Relaxed point defects in Sc3AlO6 (R-3)

Each is one defect in a periodic cell, named by the atoms that it adds and removes. Nearby atoms may have rearranged, and its site needn't be the most stable one. Unless it was free, the lattice is the bulk crystal's, which may come from another functional.

One interstitial Ru atom (Al8O48RuSc24, charge +2), loosely relaxed in r2SCAN:
81
Lattice="0 0 -10.0986 -8.6812 5.0121 -3.3662 8.6812 5.0121 -3.3662" pbc="T T T"
O 0.562 8.676 -15.606
Sc -1.508 8.151 -14.819
O 2.746 7.712 -14.157
O 3.667 4.027 -12.774
O -0.975 8.722 -12.797
O 0.561 3.632 -12.317
O -1.47 5.228 -12.329
O 0.916 6.211 -12.334
O 7.225 5.21 -12.238
Sc -3.493 5.535 -12.23
Sc 5.104 5.506 -12.154
Sc 2.201 7.82 -12.177
Sc -6.301 4.655 -11.451
Sc -1.352 3.33 -11.434
Sc 2.124 4.703 -11.398
Sc -0.782 7.01 -11.384
O 3.414 6.344 -11.275
O -5.213 6.355 -11.309
O -2.827 7.336 -11.286
O 2.672 2.696 -10.767
O -3.373 3.848 -10.828
O 5.296 3.797 -10.791
O 0.658 8.514 -10.764
O -0.991 3.78 -9.485
O -7.063 4.83 -9.429
O 1.644 4.844 -9.408
O -0.632 6.556 -9.417
O 4.911 6.134 -8.966
O -3.79 6.15 -8.962
O 2.856 7.731 -8.951
O 0.89 1.172 -8.874
Sc -3.046 4.245 -8.864
Sc 2.209 2.859 -8.787
Sc 5.664 4.216 -8.811
Sc 0.81 8.013 -8.778
Al 0.008 5.064 -8.436
Sc -0.878 2.252 -8.086
Sc -2.204 7.203 -8.067
Sc 3 5.843 -8.031
Sc -5.677 5.856 -8.018
O -2.895 2.344 -7.943
O -4.938 3.922 -7.919
O 3.778 3.906 -7.909
O -0.923 8.843 -7.866
O -1.644 5.191 -7.462
Ru -0.001 0.006 -7.392
O 0.632 3.546 -7.424
O 7.035 5.206 -7.397
O 0.987 6.369 -7.402
Al -4.356 2.522 -6.754
Al 4.353 2.52 -6.754
O -0.649 1.502 -6.063
O -5.359 6.211 -6.051
O -2.776 7.287 -6.118
O 3.364 6.187 -6.042
O 2.847 2.713 -5.6
O -3.428 3.68 -5.596
O 5.258 3.694 -5.585
Sc -2.15 5.278 -5.497
Sc 0.81 3.019 -5.445
Sc 6.525 5.324 -5.411
Sc 1.363 6.69 -5.423
Al 4.372 7.493 -5.07
Al -0.002 0.008 -4.81
Sc -2.229 2.193 -4.652
Sc -5.132 4.526 -4.7
Sc 3.55 4.513 -4.665
O -0.924 3.8 -4.554
O -0.579 6.358 -4.577
O -7.194 4.816 -4.502
O 1.484 4.808 -4.543
O -3.672 6.018 -4.096
O 0.981 1.336 -4.03
O 5.014 5.992 -4.035
Al -0.004 5.003 -3.388
O -4.921 3.988 -2.752
O -2.697 2.288 -2.684
Sc 1.34 1.72 -2.047
Al 4.293 2.5 -1.703
O -0.569 1.399 -1.135
Al -0.002 0.007 -0.042

One interstitial Ru atom (Al8O48RuSc24, charge +4, atomic moments summing to 1.9 μB), loosely relaxed in r2SCAN:
81
Lattice="0 0 -10.0986 -8.6812 5.0121 -3.3662 8.6812 5.0121 -3.3662" pbc="T T T"
O 0.543 8.706 -15.425
Sc -1.591 8.074 -14.859
O 2.775 7.718 -14.151
O 3.656 4.022 -12.756
O -0.918 8.738 -12.825
O 0.559 3.612 -12.333
O -1.456 5.224 -12.346
Sc -3.459 5.554 -12.256
O 0.922 6.195 -12.348
Sc 2.215 7.783 -12.175
O 7.241 5.207 -12.141
Sc 5.077 5.499 -12.131
Sc -1.359 3.335 -11.465
Sc -6.189 4.643 -11.499
Sc 2.11 4.692 -11.385
Sc -0.759 6.967 -11.354
Al 0.025 9.962 -11.442
O 3.412 6.338 -11.264
O -5.189 6.353 -11.317
O -2.796 7.339 -11.295
O 2.645 2.68 -10.75
O 5.293 3.773 -10.779
O -3.372 3.855 -10.849
O 0.688 8.473 -10.731
Al -4.311 7.534 -10.123
O -0.991 3.841 -9.53
O -7.125 4.791 -9.476
O 1.651 4.852 -9.385
O -0.62 6.576 -9.39
O 4.92 6.131 -8.978
O -3.798 6.161 -8.962
Sc -3.077 4.265 -8.887
O 2.858 7.736 -8.94
O 0.881 1.145 -8.761
Sc 2.222 2.88 -8.767
Sc 5.647 4.214 -8.805
Sc 0.823 8.007 -8.729
Al 0.018 5.093 -8.42
Sc -0.913 2.343 -8.238
Sc -2.205 7.194 -8.071
O -2.892 2.36 -7.963
Sc -5.665 5.871 -8.007
Sc 3.012 5.854 -8.018
O -4.953 3.93 -7.933
O 3.789 3.906 -7.908
O -0.924 8.836 -7.775
O -1.652 5.184 -7.478
O 0.596 3.539 -7.44
O 7.053 5.208 -7.416
O 0.995 6.381 -7.365
Ru -0.019 0.016 -7.325
Al -4.358 2.527 -6.756
O -0.631 1.432 -6.201
O -2.81 7.268 -6.131
O -5.392 6.208 -6.047
O 3.374 6.174 -6.02
O 2.85 2.713 -5.617
O -3.432 3.668 -5.597
O 5.276 3.694 -5.591
Sc 0.832 3.043 -5.463
Sc -2.147 5.241 -5.521
Sc 6.53 5.31 -5.391
Sc 1.384 6.671 -5.387
Al 4.392 7.468 -5.057
Sc -5.128 4.526 -4.709
Sc 3.566 4.498 -4.656
Sc -2.255 2.193 -4.633
O -0.918 3.763 -4.579
O 1.487 4.796 -4.551
O -0.59 6.342 -4.591
O -7.191 4.813 -4.409
O 0.971 1.327 -4.067
O -3.669 6.013 -4.114
O 5.038 5.974 -4.015
Al -0.001 4.987 -3.4
O -4.893 3.971 -2.766
O -2.688 2.262 -2.68
Sc 1.327 1.716 -2.034
Al 4.26 2.488 -1.696
O -0.576 1.409 -1.06
Al -0.008 0.016 -0.009

One interstitial Ru atom (Al8O48RuSc24), loosely relaxed in r2SCAN:
81
Lattice="0 0 -10.0986 -8.6812 5.0121 -3.3662 8.6812 5.0121 -3.3662" pbc="T T T"
O 0.592 8.654 -15.741
Al -4.35 7.505 -15.136
Al 4.356 7.508 -15.133
Sc -1.397 8.424 -14.915
O 2.765 7.728 -14.133
Ru -0.07 7.696 -12.919
O -5.003 4.005 -12.78
O 3.688 4.008 -12.785
O 7.174 5.284 -12.442
O 0.57 3.579 -12.263
O -1.54 5.049 -12.314
Sc -3.602 5.451 -12.175
Sc 5.134 5.511 -12.176
O 0.981 6.048 -12.242
Sc 2.298 7.817 -12.145
Sc -6.567 4.697 -11.358
Sc 2.187 4.651 -11.354
Sc -1.359 3.228 -11.35
O -5.261 6.323 -11.254
O -2.875 7.287 -11.271
O 3.462 6.314 -11.227
Sc -0.975 6.621 -11.148
O 0.513 8.483 -10.948
O 2.716 2.674 -10.763
O 5.291 3.809 -10.803
O -3.353 3.798 -10.741
Al -4.327 7.523 -10.101
O 7.637 4.421 -9.8
O -0.969 3.692 -9.38
O 1.65 4.815 -9.387
O -6.971 4.924 -9.376
O -0.612 6.491 -9.209
O 2.848 7.708 -8.962
O 0.918 1.183 -8.94
O -3.733 6.123 -8.943
O 4.933 6.131 -8.906
Sc 2.213 2.817 -8.786
Sc -2.968 4.188 -8.758
Sc 5.746 4.207 -8.834
Sc 0.796 7.997 -8.838
Al 0.038 4.986 -8.314
Sc -0.784 1.986 -7.989
Sc -5.645 5.842 -8.027
Sc 3.016 5.81 -8.012
Sc -2.202 7.188 -7.981
O -2.836 2.287 -7.867
O -4.864 3.905 -7.85
O 3.797 3.889 -7.899
O -0.906 8.817 -7.907
O 0.702 3.493 -7.407
O 7.074 5.231 -7.42
O 1.039 6.325 -7.368
O -1.625 5.166 -7.336
Al -4.308 2.491 -6.704
O -0.621 1.737 -5.97
O -5.314 6.191 -6.035
O 3.376 6.198 -6.032
O -2.741 7.295 -6.049
O 2.894 2.727 -5.561
O 5.281 3.678 -5.567
O -3.421 3.688 -5.531
Sc 0.842 3.059 -5.422
Sc -2.153 5.326 -5.376
Sc 6.548 5.303 -5.443
Sc 1.39 6.743 -5.406
Al 0.012 0.17 -5.067
Sc -5.147 4.51 -4.67
Sc 3.566 4.524 -4.658
Sc -2.189 2.218 -4.633
O -7.193 4.789 -4.581
O -0.904 3.873 -4.514
O 1.496 4.838 -4.508
O -0.551 6.449 -4.443
O 1.019 1.36 -4.035
O -3.707 5.989 -4.035
O 4.994 5.995 -4.049
Al -8.654 5.021 -3.409
Al 0.015 4.926 -3.326
O -2.706 2.292 -2.66
Sc 1.372 1.694 -2.069
O -0.535 1.351 -1.216

One interstitial Ru atom (Al8O48RuSc24, charge -2), loosely relaxed in r2SCAN:
81
Lattice="0 0 -10.0986 -8.6812 5.0121 -3.3662 8.6812 5.0121 -3.3662" pbc="T T T"
Sc -1.317 8.371 -14.897
O 2.704 7.717 -14.237
Ru -0.018 9.837 -13.313
O -1.242 8.208 -12.851
O 7.122 5.216 -12.66
O 0.578 3.677 -12.279
O -1.497 5.207 -12.318
O 0.913 6.22 -12.343
Sc 2.156 7.969 -12.274
Sc -3.568 5.518 -12.188
Sc 5.122 5.519 -12.203
Sc -6.624 4.699 -11.475
Sc -1.355 3.321 -11.443
Sc 2.156 4.765 -11.427
Sc -0.805 6.932 -11.375
O -5.269 6.361 -11.345
O 3.404 6.38 -11.306
O -2.866 7.278 -11.192
O 5.304 3.859 -10.894
O 2.77 2.771 -10.797
O -3.375 3.844 -10.805
O 0.677 8.462 -10.655
Al 4.339 7.507 -10.128
O -0.991 3.666 -9.471
O 1.645 4.821 -9.454
O -6.601 4.964 -9.433
O -0.624 6.46 -9.384
O 0.927 1.223 -9.218
O -3.753 6.125 -8.964
O 4.92 6.126 -8.98
Sc 5.761 4.163 -8.91
O 2.885 7.689 -8.905
Sc 2.2 2.818 -8.841
Sc -2.981 4.168 -8.82
Sc 0.837 7.902 -8.686
Al 0.003 4.943 -8.437
Sc -0.794 1.87 -8.06
Sc 3.036 5.777 -8.056
Sc -2.19 7.184 -8.099
O -0.919 8.833 -8.077
Sc -5.57 5.877 -8.004
O -2.866 2.28 -7.949
O 3.801 3.884 -7.94
O -4.872 3.913 -7.841
O 0.676 3.45 -7.488
O -1.635 5.163 -7.44
O 1.009 6.216 -7.418
O 6.975 5.201 -7.311
Al 4.323 2.513 -6.766
O 3.359 6.193 -6.094
O -2.722 7.305 -6.138
O -0.789 1.83 -6.007
O -5.291 6.241 -6.014
O 0.591 8.592 -5.914
O 2.849 2.725 -5.607
O -3.423 3.7 -5.59
Sc 0.763 3.01 -5.481
O 5.216 3.687 -5.544
Sc -2.13 5.342 -5.462
Sc 1.34 6.725 -5.458
Sc 6.433 5.349 -5.333
Sc -2.255 2.233 -4.663
Sc -5.125 4.53 -4.714
Sc 3.5 4.529 -4.694
O -7.187 4.822 -4.704
O 1.468 4.808 -4.553
O -0.548 6.382 -4.637
O -0.943 3.858 -4.471
Al 0.004 0.019 -4.324
O -3.661 6.027 -4.073
O 4.898 6.046 -4.068
O 1.035 1.396 -3.954
Al -0.002 5.044 -3.392
O -4.976 4.03 -2.755
O -2.746 2.324 -2.668
O 3.662 4.033 -2.734
Sc 1.421 1.793 -1.979
Al -4.372 2.537 -1.723
Al 4.371 2.535 -1.719
O -0.557 1.396 -1.35
Al 0.001 0.011 -0.19

One interstitial Ru atom (Al8O48RuSc24, charge -4), loosely relaxed in r2SCAN:
81
Lattice="0 0 -10.0986 -8.6812 5.0121 -3.3662 8.6812 5.0121 -3.3662" pbc="T T T"
Sc -1.224 8.445 -14.812
O 2.68 7.713 -14.25
O 4.85 6.052 -14.156
O 7.103 5.203 -12.781
O -1.182 8.277 -12.706
O 0.592 3.676 -12.268
O -1.504 5.2 -12.322
O 0.92 6.2 -12.33
Sc 2.167 7.939 -12.265
Sc -3.588 5.505 -12.179
Sc 5.167 5.497 -12.202
Sc -1.355 3.319 -11.452
Sc -6.697 4.741 -11.453
Sc 2.176 4.757 -11.421
Sc -0.812 6.908 -11.36
O -5.276 6.358 -11.336
O 3.419 6.366 -11.299
O -2.88 7.26 -11.181
Al 0 10.017 -11.05
O 5.346 3.845 -10.874
O 2.818 2.798 -10.785
O -3.396 3.843 -10.793
O 0.687 8.433 -10.651
Al 4.359 7.494 -10.127
O -1.001 3.724 -9.512
O 1.647 4.824 -9.464
O 0.96 1.273 -9.427
O -6.552 4.869 -9.36
O -0.63 6.464 -9.362
O -3.754 6.12 -8.953
O 4.91 6.125 -8.962
Sc 5.781 4.177 -8.886
O 2.892 7.67 -8.902
Sc 2.178 2.799 -8.827
Sc -2.976 4.161 -8.811
Sc 0.84 7.886 -8.671
Al -0.006 4.946 -8.445
Sc -0.752 1.857 -8.093
Sc 3.03 5.761 -8.057
Sc -2.199 7.191 -8.086
O -0.922 8.831 -8.15
O -2.868 2.27 -7.97
Sc -5.581 5.867 -7.99
O 3.803 3.879 -7.928
O -4.849 3.902 -7.809
O 0.662 3.481 -7.516
O -1.633 5.163 -7.427
O 1.01 6.188 -7.422
O 6.965 5.214 -7.286
Al 0.002 10.022 -6.988
Al 4.312 2.5 -6.758
Ru 0.008 0.011 -6.612
O 3.352 6.186 -6.101
O -2.718 7.298 -6.143
O -0.953 1.92 -6.007
O -5.281 6.249 -5.993
O 0.621 8.559 -6.046
O 2.849 2.706 -5.599
O -3.422 3.712 -5.587
Sc 0.719 2.911 -5.533
O 5.2 3.684 -5.537
Sc 1.334 6.734 -5.466
Sc -2.116 5.365 -5.447
Sc 6.409 5.351 -5.302
Al -4.277 7.548 -5.077
O -7.182 4.805 -4.782
Sc -5.125 4.523 -4.722
Sc 3.472 4.516 -4.69
Sc -2.288 2.254 -4.624
O 1.457 4.785 -4.569
O -0.535 6.407 -4.59
O -0.953 3.873 -4.446
O -3.649 6.029 -4.06
O 1.03 1.381 -3.913
Al 0.014 5.034 -3.393
O -4.959 4.016 -2.783
O 3.684 4.026 -2.731
O -2.771 2.323 -2.631
Sc 1.433 1.795 -1.932
Al -4.398 2.542 -1.714
O -0.573 1.396 -1.414

One interstitial Ru atom (Al8O48RuSc24, charge -3, atomic moments summing to 0.8 μB), loosely relaxed in r2SCAN:
81
Lattice="0 0 -10.0986 -8.6812 5.0121 -3.3662 8.6812 5.0121 -3.3662" pbc="T T T"
Sc -1.248 8.426 -14.841
O 4.865 6.05 -14.159
O 2.675 7.715 -14.243
Ru -0.008 9.982 -13.349
O -1.199 8.256 -12.761
O 7.115 5.212 -12.736
O 0.586 3.68 -12.27
O -1.501 5.206 -12.316
O 0.919 6.212 -12.333
Sc 2.176 7.939 -12.256
Sc -3.583 5.509 -12.178
Sc 5.15 5.509 -12.204
Sc -6.688 4.73 -11.46
Sc -1.357 3.321 -11.45
Sc 2.17 4.759 -11.425
Sc -0.809 6.921 -11.36
O -5.281 6.358 -11.335
O 3.417 6.37 -11.299
O -2.876 7.266 -11.18
O 5.336 3.859 -10.882
O 2.803 2.788 -10.796
O -3.391 3.843 -10.795
O 0.684 8.444 -10.654
Al 4.355 7.498 -10.122
O -0.995 3.703 -9.499
O 1.648 4.819 -9.462
O 0.951 1.254 -9.359
O -6.579 4.88 -9.38
O -0.626 6.462 -9.369
O -3.756 6.12 -8.953
O 4.917 6.123 -8.967
Sc 5.774 4.168 -8.89
O 2.89 7.676 -8.899
Sc 2.194 2.808 -8.842
Sc -2.974 4.162 -8.812
Sc 0.838 7.891 -8.674
Al -0.002 4.94 -8.443
Sc -0.758 1.85 -8.08
Sc 3.033 5.765 -8.056
Sc -2.196 7.187 -8.091
O -0.925 8.833 -8.129
O -2.863 2.271 -7.96
Sc -5.579 5.864 -7.996
O 3.805 3.879 -7.935
O -4.855 3.901 -7.82
O 0.669 3.455 -7.506
O -1.632 5.16 -7.429
O 1.012 6.191 -7.423
O 6.967 5.208 -7.296
Al 4.313 2.503 -6.758
O 3.353 6.187 -6.097
O -2.714 7.305 -6.14
O -0.891 1.879 -5.992
O -5.282 6.249 -6.007
O 0.615 8.566 -6.015
O 2.844 2.709 -5.602
O -3.423 3.71 -5.587
Sc 0.733 2.957 -5.506
O 5.201 3.684 -5.536
Sc 1.336 6.724 -5.47
Sc -2.122 5.361 -5.449
Sc 6.416 5.352 -5.318
O -7.185 4.815 -4.764
Sc -5.127 4.529 -4.719
Sc 3.48 4.519 -4.692
Sc -2.28 2.251 -4.633
O 1.459 4.792 -4.563
O -0.536 6.402 -4.608
O -0.952 3.872 -4.453
Al 0.001 0.005 -4.315
O -3.655 6.031 -4.063
O 1.032 1.39 -3.936
Al 0.006 5.042 -3.39
O -4.97 4.025 -2.77
O 3.677 4.031 -2.733
O -2.766 2.326 -2.644
Sc 1.429 1.795 -1.958
Al -4.394 2.544 -1.715
Al 4.398 2.538 -1.716
O -0.568 1.398 -1.398
Al 0.001 0.004 -0.241

One interstitial Ru atom (Al8O48RuSc24, charge -1, atomic moments summing to 0.9 μB), loosely relaxed in r2SCAN:
81
Lattice="0 0 -10.0986 -8.6812 5.0121 -3.3662 8.6812 5.0121 -3.3662" pbc="T T T"
Sc -1.404 8.286 -14.977
O 2.721 7.734 -14.231
Ru 0.071 9.656 -13.268
O -1.309 8.231 -12.948
O 7.135 5.221 -12.551
O 0.913 6.238 -12.355
O 0.573 3.675 -12.284
O -1.483 5.22 -12.327
Sc 2.168 7.985 -12.275
Sc -3.542 5.525 -12.203
Sc 5.106 5.537 -12.209
Sc -6.548 4.721 -11.507
Sc -1.348 3.321 -11.44
Sc 2.146 4.775 -11.43
O -5.246 6.381 -11.376
Sc -0.792 6.967 -11.396
O 3.403 6.391 -11.31
O -2.857 7.299 -11.199
O 5.285 3.878 -10.901
O 2.757 2.778 -10.797
O -3.358 3.843 -10.817
O 0.684 8.48 -10.631
Al 4.337 7.509 -10.128
O -0.983 3.658 -9.462
O -6.597 5.037 -9.484
O 1.642 4.831 -9.447
O -0.629 6.472 -9.409
O 0.932 1.235 -9.179
O -3.762 6.123 -8.98
O 4.926 6.111 -8.986
Sc 5.679 4.147 -8.891
O 2.885 7.693 -8.907
Sc 2.195 2.837 -8.843
Sc -2.981 4.169 -8.831
Sc 0.83 7.919 -8.682
Al 0 4.957 -8.442
Sc -0.772 1.905 -8.051
Sc -2.196 7.179 -8.125
Sc 3.021 5.797 -8.049
Sc -5.57 5.886 -7.997
O -0.929 8.827 -8.008
O -2.847 2.283 -7.928
O -4.875 3.919 -7.852
O 3.793 3.895 -7.933
O 0.666 3.457 -7.469
O -1.639 5.168 -7.457
O 0.999 6.239 -7.411
O 6.962 5.18 -7.335
Al 4.321 2.51 -6.766
O -2.761 7.288 -6.162
O 3.358 6.202 -6.089
O -0.71 1.704 -6.013
O -5.313 6.234 -6.005
O 0.57 8.612 -5.804
O 2.85 2.733 -5.605
O -3.42 3.681 -5.589
O 5.22 3.686 -5.555
Sc 0.783 3.013 -5.467
Sc -2.143 5.314 -5.483
Sc 1.346 6.727 -5.446
Sc 6.442 5.343 -5.35
Sc -2.235 2.212 -4.675
Sc -5.125 4.528 -4.715
Sc 3.506 4.533 -4.696
O -0.565 6.366 -4.664
O -7.189 4.812 -4.639
O 1.469 4.813 -4.552
O -0.935 3.836 -4.501
Al 0.001 0.037 -4.324
O -3.657 6.033 -4.083
O 4.923 6.044 -4.076
O 1.036 1.401 -3.943
Al -0.006 5.039 -3.399
O -4.958 4.034 -2.757
O -2.732 2.318 -2.691
O 3.652 4.042 -2.737
Sc 1.405 1.781 -1.961
Al -4.356 2.536 -1.729
Al 4.342 2.538 -1.724
O -0.569 1.384 -1.312
Al -0.008 0.011 -0.132

One interstitial Ru atom (Al8O48RuSc24, charge +1, atomic moments summing to 1 μB), loosely relaxed in r2SCAN:
81
Lattice="0 0 -10.0986 -8.6812 5.0121 -3.3662 8.6812 5.0121 -3.3662" pbc="T T T"
O 0.546 8.668 -15.623
Sc -1.503 8.201 -14.828
O 2.734 7.697 -14.156
Ru -0.002 10.016 -14.069
O 3.658 4.017 -12.782
O -1.001 8.681 -12.768
O 7.113 5.191 -12.462
O 0.567 3.638 -12.311
O -1.469 5.223 -12.319
O 0.924 6.215 -12.329
Sc -3.501 5.528 -12.213
Sc 5.11 5.502 -12.184
Sc 2.234 7.839 -12.158
Sc -1.347 3.324 -11.428
Sc -6.336 4.662 -11.402
Sc 2.131 4.708 -11.393
Sc -0.78 7.011 -11.391
O 3.415 6.34 -11.251
O -5.216 6.361 -11.313
O -2.831 7.329 -11.27
O 2.678 2.701 -10.762
O -3.374 3.84 -10.813
O 5.287 3.806 -10.789
O 0.664 8.513 -10.765
O -0.989 3.753 -9.475
O 1.639 4.83 -9.405
O -0.627 6.532 -9.424
O -6.859 4.822 -9.344
O -3.774 6.139 -8.969
O 0.875 1.166 -8.89
O 4.918 6.127 -8.941
O 2.866 7.721 -8.934
Sc 2.196 2.84 -8.786
Sc -3.027 4.223 -8.846
Sc 5.673 4.207 -8.808
Sc 0.815 7.996 -8.784
Al 0.004 5.041 -8.432
Sc -0.876 2.178 -8.078
Sc -2.195 7.196 -8.069
Sc -5.64 5.846 -8.004
Sc 2.998 5.829 -8.031
O -2.885 2.314 -7.928
O -4.877 3.908 -7.86
O 3.775 3.898 -7.906
O -0.903 8.822 -7.925
O -1.641 5.187 -7.452
O 0.628 3.527 -7.421
O 7.042 5.201 -7.375
O 0.982 6.353 -7.405
Al 4.35 2.516 -6.75
Al -4.334 2.506 -6.732
O 3.348 6.192 -6.056
O -2.78 7.281 -6.123
O -0.659 1.525 -6.019
O -5.35 6.2 -6.018
O 2.852 2.712 -5.595
O -3.415 3.673 -5.564
O 5.255 3.69 -5.575
Sc -2.147 5.29 -5.479
Sc 0.809 3.012 -5.44
Sc 6.517 5.324 -5.384
Sc 1.346 6.705 -5.424
Al 4.355 7.497 -5.072
Al 0.005 0.013 -4.79
Sc -5.133 4.518 -4.683
Sc 3.537 4.516 -4.673
Sc -2.217 2.192 -4.636
O -0.585 6.37 -4.569
O -0.919 3.809 -4.535
O -7.193 4.805 -4.506
O 1.478 4.812 -4.546
O -3.668 6.017 -4.079
O 4.963 6.002 -4.061
O 0.993 1.338 -4.022
Al 0 5.012 -3.383
Al 8.661 5.008 -3.415
O -2.701 2.292 -2.672
O -4.928 3.993 -2.733
Sc 1.35 1.717 -2.041
Al 4.3 2.499 -1.695
O -0.553 1.399 -1.178

One interstitial Ru atom (Al8O48RuSc24, charge +3, atomic moments summing to 1 μB), loosely relaxed in r2SCAN:
81
Lattice="0 0 -10.0986 -8.6812 5.0121 -3.3662 8.6812 5.0121 -3.3662" pbc="T T T"
O 0.55 8.688 -15.538
Sc -1.557 8.119 -14.883
O 2.756 7.711 -14.148
Ru -0.005 10.018 -14.096
O 3.658 4.026 -12.767
O -0.92 8.727 -12.848
O 0.555 3.628 -12.32
O -1.468 5.229 -12.339
O 0.915 6.209 -12.341
O 7.225 5.212 -12.2
Sc -3.485 5.544 -12.243
Sc 2.205 7.808 -12.168
Sc 5.083 5.508 -12.15
Sc -1.359 3.334 -11.453
Sc -6.247 4.647 -11.44
Sc 2.112 4.701 -11.393
Sc -0.771 6.993 -11.374
O 3.41 6.343 -11.268
O -5.203 6.361 -11.314
O -2.809 7.346 -11.301
O 2.66 2.694 -10.754
O -3.372 3.849 -10.84
O 5.3 3.784 -10.796
O 0.664 8.502 -10.746
O -0.996 3.802 -9.504
O -7.078 4.825 -9.418
O 1.644 4.851 -9.399
O -0.628 6.564 -9.411
O 4.916 6.132 -8.977
O -3.796 6.159 -8.971
Sc -3.069 4.258 -8.879
O 2.853 7.736 -8.945
O 0.874 1.16 -8.793
Sc 2.212 2.872 -8.774
Sc 5.659 4.217 -8.822
Sc 0.813 8.013 -8.756
Al 0.01 5.079 -8.431
Sc -0.912 2.3 -8.16
Al -8.64 5.011 -8.127
Sc -2.208 7.198 -8.083
O -2.9 2.354 -7.952
Sc 3.004 5.85 -8.028
Sc -5.669 5.87 -8.008
O -4.943 3.93 -7.92
O 3.786 3.909 -7.92
O -0.931 8.841 -7.834
O -1.654 5.189 -7.475
O 0.609 3.549 -7.436
O 7.056 5.206 -7.429
O 0.987 6.378 -7.388
Al -4.361 2.528 -6.753
Al 4.361 2.528 -6.762
O -0.592 1.471 -6.133
O -2.803 7.275 -6.138
O -5.377 6.207 -6.041
O 3.367 6.183 -6.036
O 2.851 2.72 -5.612
O -3.432 3.671 -5.592
O 5.267 3.701 -5.597
Sc 0.824 3.034 -5.457
Sc -2.153 5.258 -5.511
Sc 6.527 5.32 -5.417
Sc 1.372 6.681 -5.41
Al 4.379 7.485 -5.069
Sc -2.235 2.191 -4.655
Sc -5.135 4.525 -4.696
Sc 3.556 4.51 -4.663
O -0.922 3.784 -4.571
O -0.591 6.356 -4.59
O 1.484 4.809 -4.545
O -7.199 4.817 -4.448
O -3.671 6.015 -4.105
O 0.983 1.354 -4.025
O 5.027 5.985 -4.033
Al -0.007 4.999 -3.396
O -4.917 3.984 -2.751
O -2.694 2.276 -2.695
Sc 1.333 1.723 -2.03
Al 4.271 2.493 -1.699
O -0.578 1.405 -1.1
Al -0.018 0.009 -0.03
